Relaxed structures: Mg2Au9

One point defect at a time was put into Mg2Au9: Mg vacancy; Au vacancy (site 1 of 5); Au vacancy (site 2 of 5). The perfect cell has 33 atoms. Its lattice was held, and the atoms relaxed.

Mg2Au9 (P-1), relaxed in r2SCAN:
{"group": "P-1", "cell": {"a": 4.095, "b": 6.52, "c": 7.71, "alpha": 105.22, "beta": 105.4, "gamma": 90.0}, "sites": [["Au", "1a", 0, 0, 0], ["Au", "2i", 0.0888, 0.4485, 0.1781], ["Au", "2i", 0.182, 0.9089, 0.3647], ["Au", "2i", 0.2704, 0.3648, 0.5408], ["Au", "2i", 0.4542, 0.2611, 0.9078], ["Mg", "2i", 0.3622, 0.815, 0.7239]]}

Mg2Au9 (P-1), relaxed in PBEsol:
{"group": "P-1", "cell": {"a": 4.065, "b": 6.462, "c": 7.649, "alpha": 105.21, "beta": 105.41, "gamma": 90.0}, "sites": [["Au", "1a", 0, 0, 0], ["Au", "2i", 0.0889, 0.4493, 0.1779], ["Au", "2i", 0.1824, 0.9073, 0.3644], ["Au", "2i", 0.2707, 0.3646, 0.5413], ["Au", "2i", 0.4536, 0.263, 0.9073], ["Mg", "2i", 0.362, 0.8154, 0.7244]]}

A neutral Mg vacancy in Mg2Au9 (P-1), 33-atom cell, relaxed in r2SCAN:
32
Lattice="1.8207 -4.095 -6.2604 7.4331 2.0475 0.0535 5.6124 -6.1425 6.3139" pbc="T T T"
Au 8.079 -4.109 -4.566
Au 5.174 -4.09 -3.911
Au 9.767 -2.066 -3.378
Au 6.922 -6.123 -2.755
Au 6.92 -2.065 -2.753
Au 4.119 -6.11 -2.232
Au 4.106 -2.09 -2.227
Au 8.589 -4.088 -1.584
Au 8.608 -0.013 -1.584
Mg 13.153 -6.128 -1.066
Mg 5.72 -0.015 -1.126
Au 2.92 -4.101 -0.552
Au 2.883 -0.008 -0.566
Au 10.316 -6.125 -0.507
Au 7.415 -6.107 0.033
Au 7.409 -2.071 0.032
Au 7.431 2.034 0.055
Au 4.543 -2.049 0.607
Au 11.977 -8.197 0.665
Au 11.986 -4.087 0.66
Mg 9.134 -8.191 1.239
Mg 9.151 -4.08 1.216
Mg 1.711 -2.062 1.178
Au 6.253 -4.092 1.632
Au 6.273 -8.186 1.682
Au 10.777 -6.162 2.371
Au 10.794 -2.028 2.36
Au 7.931 -6.121 2.856
Au 7.931 -2.06 2.865
Au 5.109 -6.135 3.49
Au 9.697 -4.089 4.051
Au 6.773 -4.085 4.697

A neutral Mg vacancy in Mg2Au9 (P-1), 33-atom cell, relaxed in PBEsol:
32
Lattice="1.8048 -4.0646 -6.2048 7.3735 2.0323 0.0546 5.5687 -6.0969 6.2594" pbc="T T T"
Au 8.006 -4.077 -4.518
Au 5.14 -4.064 -3.875
Au 9.681 -2.048 -3.346
Au 6.864 -6.073 -2.731
Au 6.864 -2.058 -2.73
Au 4.074 -6.065 -2.211
Au 4.067 -2.073 -2.211
Au 8.527 -4.06 -1.579
Au 8.546 -0.015 -1.581
Mg 5.678 -0.014 -1.114
Mg 13.05 -6.083 -1.05
Au 2.898 -4.069 -0.556
Au 2.86 -0.008 -0.564
Au 10.231 -6.081 -0.505
Au 7.352 -6.059 0.036
Au 7.351 -2.06 0.033
Au 7.373 2.022 0.054
Au 4.521 -6.083 0.607
Au 4.514 -2.04 0.606
Au 11.882 -8.136 0.671
Mg 9.059 -8.127 1.225
Mg 9.075 -4.051 1.207
Mg 1.697 -2.047 1.163
Au 6.198 -4.058 1.64
Au 6.211 -8.126 1.683
Au 10.714 -2.015 2.345
Au 10.702 -6.112 2.352
Au 7.868 -6.081 2.841
Au 7.865 -2.037 2.846
Au 5.073 -6.09 3.458
Au 9.612 -4.058 4.02
Au 6.726 -4.053 4.637

A neutral Au vacancy (site 1 of 5) in Mg2Au9 (P-1), 33-atom cell, relaxed in r2SCAN:
{"group": "P-1", "cell": {"a": 7.699, "b": 7.71, "c": 10.445, "alpha": 111.47, "beta": 92.96, "gamma": 94.65}, "sites": [["Au", "2i", 0.0258, 0.6734, 0.7658], ["Au", "2i", 0.0635, 0.3318, 0.5101], ["Au", "2i", 0.1226, 0.6657, 0.0285], ["Au", "2i", 0.1515, 0.3246, 0.7896], ["Au", "2i", 0.18, 0.0033, 0.5449], ["Au", "2i", 0.2095, 0.666, 0.3012], ["Au", "2i", 0.2641, 0.9962, 0.8231], ["Au", "2i", 0.3128, 0.6622, 0.5704], ["Au", "2i", 0.3295, 0.3295, 0.3288], ["Au", "2i", 0.3503, 0.9992, 0.0916], ["Au", "2i", 0.3972, 0.6702, 0.8469], ["Au", "2i", 0.4523, 0.9984, 0.3634], ["Au", "2i", 0.4867, 0.661, 0.1224], ["Mg", "2i", 0.0867, 0.9981, 0.2658], ["Mg", "2i", 0.2375, 0.3236, 0.0568], ["Mg", "2i", 0.4225, 0.3328, 0.6078]]}

A neutral Au vacancy (site 1 of 5) in Mg2Au9 (P-1), 33-atom cell, relaxed in PBEsol:
{"group": "P-1", "cell": {"a": 7.634, "b": 7.649, "c": 10.362, "alpha": 111.47, "beta": 92.9, "gamma": 94.63}, "sites": [["Au", "2i", 0.0282, 0.6707, 0.7641], ["Au", "2i", 0.0629, 0.3323, 0.5102], ["Au", "2i", 0.1242, 0.6646, 0.0279], ["Au", "2i", 0.1519, 0.326, 0.7892], ["Au", "2i", 0.1802, 0.003, 0.5451], ["Au", "2i", 0.2087, 0.6665, 0.3019], ["Au", "2i", 0.2663, 0.9958, 0.8223], ["Au", "2i", 0.311, 0.664, 0.5713], ["Au", "2i", 0.3294, 0.3303, 0.3297], ["Au", "2i", 0.3532, 0.998, 0.0913], ["Au", "2i", 0.3983, 0.6701, 0.8467], ["Au", "2i", 0.453, 0.9983, 0.3628], ["Au", "2i", 0.4865, 0.6619, 0.122], ["Mg", "2i", 0.0864, 0.9982, 0.265], ["Mg", "2i", 0.2363, 0.323, 0.0569], ["Mg", "2i", 0.4228, 0.3327, 0.6075]]}

A neutral Au vacancy (site 2 of 5) in Mg2Au9 (P-1), 33-atom cell, relaxed in r2SCAN:
32
Lattice="1.8207 -4.095 -6.2604 7.4331 2.0475 0.0535 5.6124 -6.1425 6.3139" pbc="T T T"
Au 1.827 -4.086 -6.221
Au 8.159 -4.044 -4.552
Au 5.163 -4.083 -3.923
Au 6.934 -6.125 -2.768
Au 6.991 -2.05 -2.79
Au 4.058 -6.098 -2.267
Au 4.045 -2.082 -2.264
Au 8.628 -4.065 -1.627
Au 8.595 -0.012 -1.616
Mg 5.731 -4.076 -1.128
Mg 5.719 -0.011 -1.116
Mg 13.145 -6.151 -1.05
Au 2.862 -4.081 -0.6
Au 10.301 -6.144 -0.493
Au 2.853 -0.018 -0.519
Au 7.435 -2.03 0.034
Au 7.415 -6.163 0.051
Au 11.969 -4.071 0.637
Au 4.548 -2.053 0.613
Au 11.999 -8.203 0.662
Mg 9.141 -4.093 1.217
Mg 1.703 -2.002 1.201
Mg 9.121 -8.241 1.26
Au 6.295 -8.237 1.724
Au 6.282 -4.089 1.676
Au 10.784 -6.166 2.367
Au 10.791 -2.04 2.39
Au 7.937 -6.17 2.87
Au 7.949 -2.029 2.865
Au 12.529 -4.106 3.517
Au 9.683 -4.115 4.062
Au 6.765 -4.105 4.679

A neutral Au vacancy (site 2 of 5) in Mg2Au9 (P-1), 33-atom cell, relaxed in PBEsol:
32
Lattice="1.8048 -4.0646 -6.2048 7.3735 2.0323 0.0546 5.5687 -6.0969 6.2594" pbc="T T T"
Au 9.17 -2.027 -6.125
Au 8.073 -4.021 -4.506
Au 5.147 -4.053 -3.887
Au 6.942 -2.035 -2.765
Au 6.884 -6.083 -2.742
Au 4.028 -6.053 -2.241
Au 4.017 -2.064 -2.24
Au 8.568 -4.032 -1.616
Au 8.54 -0.015 -1.609
Mg 5.693 -4.046 -1.108
Mg 5.677 -0.012 -1.108
Mg 13.04 -6.104 -1.04
Au 2.845 -4.048 -0.598
Au 10.217 -6.1 -0.498
Au 2.83 -0.018 -0.53
Au 7.381 -2.014 0.042
Au 7.36 -6.115 0.057
Au 11.871 -4.043 0.646
Au 4.51 -2.034 0.618
Au 11.893 -8.143 0.663
Mg 9.065 -4.062 1.206
Mg 1.681 -1.978 1.195
Mg 9.038 -8.191 1.256
Au 6.22 -4.057 1.679
Au 13.599 -6.138 1.765
Au 10.702 -6.124 2.344
Au 10.706 -2.021 2.368
Au 7.87 -6.121 2.849
Au 7.88 -2.013 2.85
Au 5.06 -6.109 3.429
Au 9.6 -4.083 4.022
Au 6.72 -4.076 4.633
